Relaxed structures: Ni(001) on CaWO4(112) (scheelite structure)

The metal film is strained to fit the substrate, and the learned potential PET-MAD placed it. DFT then relaxed the substrate's upper half and the film's two nearest planes, with the rest of the film rigid.

The interface (6 Ca, 32 Ni, 24 O and 6 W atoms), relaxed in r2SCAN+rVV10:
68
Lattice="0 6.7313 0 -7.3773 0 0 0 0 26.7925" pbc="T T F"
O -1.74 5.876 5.5
O -1.425 2.145 6.403
O -7.004 4.365 6.609
O -5.85 1.758 6.784
W -7.329 2.727 7.193
W -1.892 6.065 7.193
Ca -3.603 2.586 7.294
Ca -5.668 6.169 7.32
O -3.421 0.295 7.413
O -2.31 4.451 7.883
O -0.388 0.026 7.971
O -5.164 4.043 8.538
O -0.259 2.728 8.974
O -5.17 0.037 9.501
O -3.374 2.286 9.597
O -2.223 6.41 10.017
W -3.689 0.667 10.288
Ca 0 0.667 10.288
W -5.533 4.033 10.288
Ca -1.844 4.033 10.288
O -6.999 5.027 10.685
O -5.811 2.414 10.979
O -4.063 4.664 11.062
O -1.568 2.001 11.6
O -4.006 0.655 12.048
O -1.545 4.64 12.47
O -6.961 0.25 12.627
O -5.758 4.417 13.111
W -7.335 5.295 13.111
Ca -5.501 2.056 13.386
W -1.806 2.163 13.376
Ca -3.588 5.369 13.41
O -3.354 3.021 13.824
O -2.079 0.548 14.066
O -0.249 2.769 14.074
O -0.473 5.349 14.807
Ni -3.456 2.877 15.948
Ni -7.113 2.704 16.033
Ni -1.708 1.051 16.055
Ni -5.232 1.132 16.223
Ni -5.268 4.499 16.225
Ni -1.628 4.555 16.178
Ni -7.005 6.291 16.182
Ni -3.516 6.154 16.27
Ni -3.434 1.193 17.819
Ni -5.299 2.817 17.817
Ni -1.592 2.789 17.786
Ni -7.129 4.473 17.815
Ni -3.415 4.451 17.835
Ni -7.152 1.155 17.855
Ni -5.293 6.175 17.882
Ni -1.6 6.208 17.861
Ni -5.286 1.134 19.569
Ni -1.597 1.134 19.569
Ni -7.13 2.817 19.569
Ni -3.441 2.817 19.569
Ni -5.286 4.5 19.569
Ni -1.597 4.5 19.569
Ni -7.13 6.182 19.569
Ni -3.441 6.182 19.569
Ni -7.13 1.134 21.302
Ni -3.441 1.134 21.302
Ni -5.286 2.817 21.302
Ni -1.597 2.817 21.302
Ni -7.13 4.5 21.302
Ni -3.441 4.5 21.302
Ni -5.286 6.183 21.302
Ni -1.597 6.183 21.302

The substrate's slab alone (6 Ca, 24 O and 6 W atoms), relaxed in r2SCAN+rVV10:
36
Lattice="0 6.7313 0 -7.3773 0 0 0 0 26.7925" pbc="T T F"
O -1.74 5.876 5.5
O -1.425 2.145 6.403
O -7.004 4.365 6.609
O -5.85 1.758 6.784
W -7.329 2.727 7.193
W -1.892 6.065 7.193
Ca -3.603 2.586 7.294
Ca -5.668 6.169 7.32
O -3.421 0.295 7.413
O -2.31 4.451 7.883
O -0.388 0.026 7.971
O -5.164 4.043 8.538
O -0.259 2.728 8.974
O -5.17 0.037 9.501
O -3.374 2.286 9.597
O -2.223 6.41 10.017
W -3.689 0.667 10.288
Ca 0 0.667 10.288
W -5.533 4.033 10.288
Ca -1.844 4.033 10.288
O -6.985 5.03 10.573
O -5.848 2.418 10.99
O -4.051 4.662 11.074
O -1.585 1.973 11.601
O -4.058 0.657 12.037
O -1.454 4.676 12.603
O -6.912 0.253 12.698
O -5.797 4.41 13.176
Ca -5.618 2.117 13.288
Ca -3.552 5.263 13.256
W -1.892 1.974 13.383
W -7.329 5.369 13.386
O -3.37 2.944 13.791
O -2.22 0.337 13.967
O -0.419 2.558 14.174
O -0.114 5.558 15.078

The strained film alone (32 Ni atoms), relaxed in r2SCAN+rVV10:
32
Lattice="0 6.7313 0 -7.3773 0 0 0 0 26.7925" pbc="T T F"
Ni -3.707 0.444 16.779
Ni -0.019 0.444 16.779
Ni -5.552 2.127 16.779
Ni -1.863 2.127 16.779
Ni -3.707 3.81 16.779
Ni -0.019 3.81 16.779
Ni -5.552 5.493 16.779
Ni -1.863 5.493 16.779
Ni -5.552 0.444 18.428
Ni -1.863 0.444 18.427
Ni -3.708 2.127 18.427
Ni -0.019 2.127 18.427
Ni -5.552 3.81 18.428
Ni -1.863 3.81 18.428
Ni -3.708 5.493 18.428
Ni -0.019 5.493 18.428
Ni -3.709 0.443 20.174
Ni -0.02 0.443 20.174
Ni -5.553 2.126 20.174
Ni -1.865 2.126 20.174
Ni -3.709 3.809 20.174
Ni -0.02 3.809 20.174
Ni -5.553 5.492 20.174
Ni -1.865 5.492 20.174
Ni -5.553 0.443 21.907
Ni -1.865 0.443 21.907
Ni -3.709 2.126 21.907
Ni -0.02 2.126 21.907
Ni -5.553 3.809 21.907
Ni -1.865 3.809 21.907
Ni -3.709 5.492 21.907
Ni -0.02 5.492 21.907
